Relaxed structures: I-4 Zr3Te(100) on Pm-3m LaPd3(100)

1 cell of Zr3Te(100) on 4 of LaPd3(100), with [001] along [011]; the film is strained by +4.7% and +4.1% in the plane and −4.0% along its normal. The learned potential PET-MAD placed the film on the substrate, for up to three pairs of terminations. DFT then relaxed up to 6 Å on each side of the interface, with the rest of the substrate held and the rest of the film rigid, and the same atoms of each slab alone.

The interface (12 La, 36 Pd, 12 Te and 36 Zr atoms), relaxed in r2SCAN+rVV10:
96
Lattice="4.1837 4.1837 0 -8.3675 8.3675 0 0 0 40.96" pbc="T T F"
La 0 0.001 6.761
La -4.183 4.184 6.761
La 0 4.184 6.761
La -4.183 8.368 6.761
Pd -2.092 6.271 7.143
Pd 2.091 6.271 7.143
Pd -6.276 10.455 7.143
Pd -2.092 10.455 7.143
Pd 0.001 2.091 8.965
Pd -2.092 4.181 8.964
Pd 2.091 4.181 8.964
Pd -4.182 6.275 8.965
Pd 0.001 6.275 8.965
Pd -6.276 8.364 8.964
Pd -2.092 8.364 8.964
Pd -4.182 10.459 8.965
Pd 2.089 2.091 11.079
La -0.005 4.182 11.095
La 4.179 4.182 11.095
Pd -2.095 6.274 11.079
Pd 2.089 6.274 11.079
La -4.189 8.366 11.095
La -0.005 8.366 11.095
Pd -2.095 10.458 11.079
Pd -0.038 2.085 13.146
Pd -6.227 8.43 13.134
Pd -4.212 10.446 13.121
Pd -2.149 4.16 13.205
Pd 2.095 4.23 13.172
Pd -4.102 6.297 13.186
Pd -0.03 6.293 13.197
Pd -2.127 8.293 13.183
Pd -6.284 6.285 14.788
Pd -6.188 10.464 15.031
La -0.07 4.122 15.188
Pd -2.125 6.302 15.244
Pd 1.998 6.265 15.288
La -8.225 8.461 15.288
La -0.143 8.474 15.398
La -4.193 8.371 15.643
Pd 2.166 3.861 17.054
Pd -2.088 4.306 17.295
Pd -0.058 6.177 17.32
Pd -2.477 10.836 17.337
Pd -6.287 9.589 17.761
Pd -2.736 6.868 17.974
Pd -1.801 1.932 18.406
Pd -0.726 8.814 18.454
Zr 0.298 3.494 18.861
Zr -8.329 8.36 18.868
Zr -5.091 7.219 19.352
Te -3.667 9.771 19.545
Zr -2.596 4.789 19.9
Te 0.087 6.33 20.112
Zr -6.452 10.035 20.732
Zr -1.295 1.529 21.087
Zr -1.975 8.063 21.11
Zr -7.219 7.277 21.891
Te -4.268 6.129 21.989
Zr -0.194 4.263 22.12
Zr 0.726 7.533 22.853
Te 2.595 3.377 22.959
Zr -4.545 8.825 23.131
Zr 0.316 1.488 23.698
Zr -1.936 6.436 24.043
Zr -1.783 9.712 24.318
Te -1.331 3.626 24.858
Zr 1.313 5.176 24.899
Zr -4.599 11.117 25.5
Te -6.15 8.436 25.551
Zr -0.059 7.962 26.091
Zr -3.354 7.829 26.366
Zr 0.102 1.832 26.747
Zr -0.907 5.207 27.277
Te 2.017 4.087 27.498
Zr -2.25 10.523 27.553
Zr -5.519 9.641 28.312
Te -3.641 5.493 28.366
Zr -2.455 2.607 28.6
Zr -1.706 7.742 29.125
Zr -8.182 8.508 29.468
Zr 0.313 3.446 29.749
Te -3.377 9.87 30.25
Zr -4.937 7.275 30.431
Zr -2.55 4.796 31
Te 0.096 6.325 31.038
Zr -6.216 10.173 31.512
Zr -1.258 1.483 31.749
Zr -2.173 7.961 32.171
Zr -7.285 7.29 32.643
Zr -0.086 4.093 32.884
Te -4.42 5.979 33.157
Zr -2.968 3.228 33.567
Zr -4.925 8.896 33.798
Te 2.67 3.511 34.065
Zr 0.63 1.423 34.257

The strained slab of I-4 Zr3Te(100) alone (12 Te and 36 Zr atoms), relaxed in r2SCAN+rVV10:
48
Lattice="4.1837 4.1837 0 -8.3675 8.3675 0 0 0 28.8" pbc="T T F"
Zr -8.139 8.437 6.766
Te -3.27 9.815 6.937
Zr 0.514 3.607 7.05
Zr -5.031 7.483 7.367
Te 0.106 6.5 7.735
Zr -2.379 4.8 8.014
Zr -6.157 10.091 8.41
Zr -1.297 1.42 8.773
Zr -2.089 8.058 9.018
Zr -7.234 7.25 9.552
Te -4.287 6.123 9.789
Zr -0.116 4.367 9.913
Zr 0.759 7.547 10.619
Te 2.635 3.365 10.752
Zr -4.527 8.811 10.954
Zr 0.331 1.468 11.467
Zr -1.918 6.43 11.833
Zr -1.766 9.706 12.108
Te -1.313 3.62 12.648
Zr 1.331 5.17 12.689
Te -6.133 8.43 13.341
Zr -4.582 11.111 13.29
Zr -0.041 7.956 13.882
Zr -3.336 7.823 14.156
Zr 0.12 1.826 14.537
Zr -0.889 5.201 15.068
Te 2.035 4.081 15.289
Zr -2.232 10.517 15.344
Zr -5.502 9.635 16.102
Te -3.624 5.487 16.156
Zr -2.437 2.601 16.391
Zr -1.689 7.736 16.916
Zr -8.165 8.502 17.258
Zr 0.331 3.441 17.539
Te -3.36 9.864 18.041
Zr -4.919 7.269 18.222
Zr -2.533 4.79 18.79
Te 0.113 6.319 18.828
Zr -6.198 10.167 19.303
Zr -1.24 1.477 19.539
Zr -2.155 7.955 19.962
Zr -7.267 7.284 20.433
Zr -0.068 4.087 20.674
Te -4.402 5.973 20.947
Zr -2.95 3.222 21.357
Zr -4.908 8.89 21.588
Te 2.688 3.505 21.855
Zr 0.648 1.418 22.047

The interface (12 La, 36 Pd, 12 Te and 36 Zr atoms), relaxed in r2SCAN+rVV10:
96
Lattice="4.1837 4.1837 0 -8.3675 8.3675 0 0 0 40.32" pbc="T T F"
La 0 0.001 6.547
La -4.183 4.184 6.547
La 0 4.184 6.547
La -4.183 8.368 6.547
Pd -2.092 6.271 6.93
Pd 2.091 6.271 6.93
Pd -6.276 10.455 6.93
Pd -2.092 10.455 6.93
Pd 0.001 2.091 8.752
Pd -2.092 4.181 8.751
Pd 2.091 4.181 8.751
Pd -4.182 6.275 8.752
Pd 0.001 6.275 8.752
Pd -6.276 8.364 8.751
Pd -2.092 8.364 8.751
Pd -4.182 10.459 8.752
Pd 2.089 2.091 10.866
La -0.005 4.182 10.881
La 4.179 4.182 10.881
Pd -2.095 6.274 10.866
Pd 2.089 6.274 10.866
La -4.189 8.366 10.881
La -0.005 8.366 10.881
Pd -2.095 10.458 10.866
Pd -2.075 4.184 12.944
Pd 0.01 6.285 12.949
Pd -0.015 2.096 12.961
Pd 2.054 4.159 12.965
Pd -4.181 6.336 12.955
Pd -6.256 8.373 12.964
Pd -2.104 8.41 12.974
Pd -4.198 10.421 12.963
Pd -2.081 2.081 14.929
Pd 1.998 2.071 14.948
Pd -6.233 6.334 14.946
Pd -2.091 6.343 14.891
La -4.106 4.28 14.985
La -4.209 12.438 15.021
La -0.115 4.321 15.135
La -4.105 8.478 15.284
Pd 0.159 2.102 17.068
Pd 2.049 4.052 17.052
Pd -6.367 8.3 17.073
Pd -1.535 7.793 17.166
Pd -4.75 6.106 17.259
Pd -2.258 5.126 17.638
Zr -2.378 2.554 17.662
Pd -3.258 10.025 17.901
Pd -6.039 10.325 18.839
Zr 3.755 4.506 19.023
Zr -3.355 7.47 18.959
Te -0.432 6.271 19.256
Zr 0.267 3.509 19.575
Te -6.087 7.7 19.908
Zr -0.684 9.039 19.954
Zr -4.095 10 20.63
Zr -2.228 2.319 21.048
Zr -2.175 5.567 21.314
Zr 0.986 1.156 21.82
Te 2.486 3.75 21.768
Zr -4.897 7.034 22.441
Te -2.276 8.556 22.445
Zr -0.399 3.926 22.998
Zr -3.699 3.741 23.327
Zr -4.403 10.314 23.677
Zr 2.956 5.321 24.207
Te -6.672 8.385 24.428
Zr -2.571 6.454 24.483
Zr -1.657 9.755 25.242
Te 0.221 5.607 25.296
Zr 1.408 2.721 25.53
Zr -2.028 3.673 26.055
Zr -4.349 8.642 26.43
Zr -4.197 11.918 26.705
Te -3.744 5.832 27.244
Zr -1.1 7.382 27.286
Te -0.196 2.275 27.937
Zr 1.355 4.956 27.886
Zr -2.472 10.168 28.478
Zr -5.767 10.035 28.752
Zr -2.334 4.005 29.071
Zr -3.338 7.402 29.658
Te -0.41 6.268 29.824
Zr 3.756 4.346 29.935
Zr 0.508 3.509 30.672
Te -6.021 7.688 30.792
Zr -0.688 8.929 31.042
Zr -4.08 9.879 31.577
Zr -2.308 2.37 31.817
Zr -1.981 5.737 32.173
Zr 0.995 1.254 32.53
Te 2.699 3.736 32.801
Zr -4.74 6.821 33.218
Zr -0.207 4.023 33.584
Te -2.372 8.601 33.648
Zr -3.694 3.865 33.835

The strained slab of I-4 Zr3Te(100) alone (12 Te and 36 Zr atoms), relaxed in r2SCAN+rVV10:
48
Lattice="4.1837 4.1837 0 -8.3675 8.3675 0 0 0 28.8" pbc="T T F"
Zr -2.356 4.141 6.826
Te -0.396 6.304 6.985
Zr -0.533 0.716 7.45
Zr -3.37 7.156 7.385
Te -6.262 7.608 7.872
Zr 0.293 3.567 8.145
Zr -0.696 8.92 8.339
Zr -4.263 9.802 8.766
Zr -2.342 2.343 9.318
Zr -1.969 5.653 9.52
Zr 0.965 1.121 10.035
Te 2.566 3.708 9.976
Zr -4.943 7.039 10.541
Te -2.353 8.577 10.699
Zr -0.376 3.917 11.287
Zr -3.745 3.786 11.575
Zr -4.38 10.318 11.893
Zr 2.978 5.325 12.423
Te -6.649 8.389 12.644
Zr -2.548 6.458 12.699
Te 0.244 5.612 13.512
Zr -1.634 9.759 13.458
Zr 1.43 2.726 13.746
Zr -2.005 3.677 14.271
Zr -4.327 8.646 14.646
Zr -4.174 11.922 14.921
Te -3.721 5.837 15.46
Zr -1.078 7.387 15.502
Zr 1.378 4.96 16.102
Te -0.173 2.279 16.153
Zr -2.449 10.173 16.694
Zr -5.744 10.039 16.968
Zr -2.311 4.009 17.286
Zr -3.316 7.406 17.873
Te -0.388 6.272 18.04
Zr 3.779 4.35 18.151
Zr 0.531 3.514 18.887
Te -5.999 7.692 19.008
Zr -0.666 8.934 19.258
Zr -4.057 9.883 19.793
Zr -2.286 2.374 20.032
Zr -1.958 5.741 20.389
Zr 1.018 1.259 20.746
Te 2.721 3.74 21.017
Zr -4.717 6.825 21.434
Zr -0.184 4.027 21.8
Te -2.349 8.606 21.864
Zr -3.671 3.869 22.051

The interface (12 La, 36 Pd, 12 Te and 36 Zr atoms), relaxed in r2SCAN+rVV10:
96
Lattice="4.1837 4.1837 0 -8.3675 8.3675 0 0 0 40.96" pbc="T T F"
La 0 0.001 6.646
La -4.183 4.184 6.646
La 0 4.184 6.646
La -4.183 8.368 6.646
Pd -2.092 6.271 7.029
Pd 2.091 6.271 7.029
Pd -6.276 10.455 7.029
Pd -2.092 10.455 7.029
Pd 0.001 2.091 8.851
Pd -2.092 4.181 8.85
Pd 2.091 4.181 8.85
Pd -4.182 6.275 8.851
Pd 0.001 6.275 8.851
Pd -6.276 8.364 8.85
Pd -2.092 8.364 8.85
Pd -4.182 10.459 8.851
Pd 2.089 2.091 10.965
La -0.005 4.182 10.981
La 4.179 4.182 10.981
Pd -2.095 6.274 10.965
Pd 2.089 6.274 10.965
La -4.189 8.366 10.981
La -0.005 8.366 10.981
Pd -2.095 10.458 10.965
Pd 0.013 2.107 13.045
Pd 2.096 4.187 13.043
Pd -6.275 8.396 13.045
Pd -4.205 10.47 13.035
Pd -2.093 4.191 13.085
Pd -4.16 6.258 13.072
Pd -0.029 6.256 13.078
Pd -2.099 8.303 13.081
Pd -2.172 10.41 14.878
Pd 2.05 6.196 15.014
Pd -6.145 10.558 15.049
La 0.098 0.204 15.189
La -0.02 4.066 15.21
La -4.056 4.181 15.183
Pd -2.04 6.313 15.181
La -4.35 8.253 15.235
Pd -2.103 8.594 16.968
Pd -4.038 10.795 17.125
Pd 2.128 4.165 17.19
Pd -2.155 3.337 17.471
Pd -0.243 5.72 17.489
Pd -6.381 9.48 17.611
Pd -3.029 6.182 17.966
Te -5.795 6.798 18.229
Pd 0.193 2.885 18.823
Zr -0.231 7.997 18.816
Zr -3.883 8.924 19.097
Zr 2.053 5.658 19.511
Zr -1.605 4.989 19.846
Zr -7.299 8.611 20.159
Te 2.73 2.834 20.284
Zr -4.6 6.288 20.916
Te -1.992 7.821 21.118
Zr -0.147 3.09 21.572
Zr 0.814 7.142 21.868
Zr -4.137 9.505 22.169
Zr 3.215 4.542 22.678
Te -6.432 7.598 22.854
Zr -2.298 5.703 23.067
Te 0.515 4.81 23.814
Zr -1.381 8.997 23.78
Zr 1.702 1.924 24.049
Zr -1.734 2.875 24.574
Zr -4.055 7.845 24.948
Zr -3.903 11.121 25.223
Te -3.45 5.035 25.763
Zr -0.806 6.585 25.804
Zr 1.649 4.159 26.405
Te 0.098 1.477 26.456
Zr -2.178 9.371 26.997
Zr -5.473 9.237 27.271
Zr -2.017 3.241 27.652
Zr -3.026 6.615 28.182
Te -0.102 5.495 28.404
Zr -4.369 11.932 28.459
Zr 0.729 2.682 29.217
Te -5.761 6.902 29.271
Zr -0.422 8.179 29.444
Zr -3.81 9.169 30.059
Zr 2.255 5.697 30.428
Zr -1.804 4.828 30.653
Te 2.83 2.869 31.267
Zr -7.141 8.651 31.313
Zr -4.659 6.15 31.889
Te -2.011 7.66 31.862
Zr -0.048 3.191 32.354
Zr 0.823 7.106 32.646
Zr -4.039 9.353 33.059
Zr 3.172 4.822 33.404
Zr -2.168 5.413 33.733
Te -6.449 7.494 33.99
Zr -1.102 8.845 34.365

The strained slab of I-4 Zr3Te(100) alone (12 Te and 36 Zr atoms), relaxed in r2SCAN+rVV10:
48
Lattice="4.1837 4.1837 0 -8.3675 8.3675 0 0 0 30.24" pbc="T T F"
Te -5.788 6.663 7.09
Zr -0.134 8.197 7.706
Zr -3.839 8.855 7.949
Zr 2.199 5.926 8.457
Te 2.803 2.922 8.687
Zr -1.756 5.005 8.72
Zr -7.057 8.615 9.069
Zr -4.577 6.274 9.773
Te -1.973 7.835 9.889
Zr 0.077 3.097 10.244
Zr 0.841 7.16 10.653
Zr -4.23 9.578 10.844
Zr 3.197 4.514 11.309
Te -6.415 7.573 11.688
Zr -2.243 5.692 11.855
Te 0.518 4.792 12.579
Zr -1.39 8.988 12.561
Zr 1.705 1.906 12.813
Zr -1.731 2.858 13.338
Zr -4.052 7.827 13.713
Zr -3.899 11.103 13.988
Te -3.447 5.017 14.527
Zr -0.803 6.567 14.569
Te 0.101 1.46 15.22
Zr 1.652 4.141 15.169
Zr -2.175 9.353 15.761
Zr -5.47 9.22 16.035
Zr -2.014 3.223 16.417
Zr -3.023 6.598 16.947
Te -0.099 5.478 17.168
Zr -4.366 11.914 17.223
Zr 0.732 2.664 17.982
Te -5.758 6.884 18.036
Zr -0.419 8.162 18.208
Zr -3.807 9.151 18.823
Zr 2.258 5.679 19.193
Zr -1.801 4.811 19.417
Te 2.833 2.852 20.032
Zr -7.138 8.633 20.077
Te -2.008 7.643 20.627
Zr -4.656 6.133 20.653
Zr -0.045 3.174 21.119
Zr 0.826 7.088 21.41
Zr -4.035 9.335 21.824
Zr 3.176 4.804 22.169
Zr -2.164 5.395 22.498
Te -6.445 7.476 22.755
Zr -1.099 8.827 23.13
